Relaxed surfaces of Sr3Cl2F4 (I4/mmm)

Miller indices refer to the conventional cell with roughly a = 4.1 Å, c = 19.6 Å. A slab's termination, or an adsorbate's site, needn't be the most stable one. Unless it was free, the lattice is the bulk crystal's, which may come from another functional.

A (001) slab (4 Cl, 8 F and 6 Sr atoms), relaxed in r2SCAN+rVV10:
18
Lattice="4.0857 0 0 0 4.0857 0 0 0 33.0733" pbc="T T F"
Cl 0 0 7.631
Sr 2.043 2.043 8.773
F 2.043 0 10.189
F 0 2.043 10.189
Sr 0 0 11.612
F 2.043 0 13.038
F 0 2.043 13.038
Sr 2.043 2.043 14.458
Cl 0 0 15.528
Cl 2.043 2.043 17.545
Sr 0 0 18.616
F 2.043 0 20.035
F 0 2.043 20.035
Sr 2.043 2.043 21.461
F 2.043 0 22.884
F 0 2.043 22.884
Sr 0 0 24.301
Cl 2.043 2.043 25.442
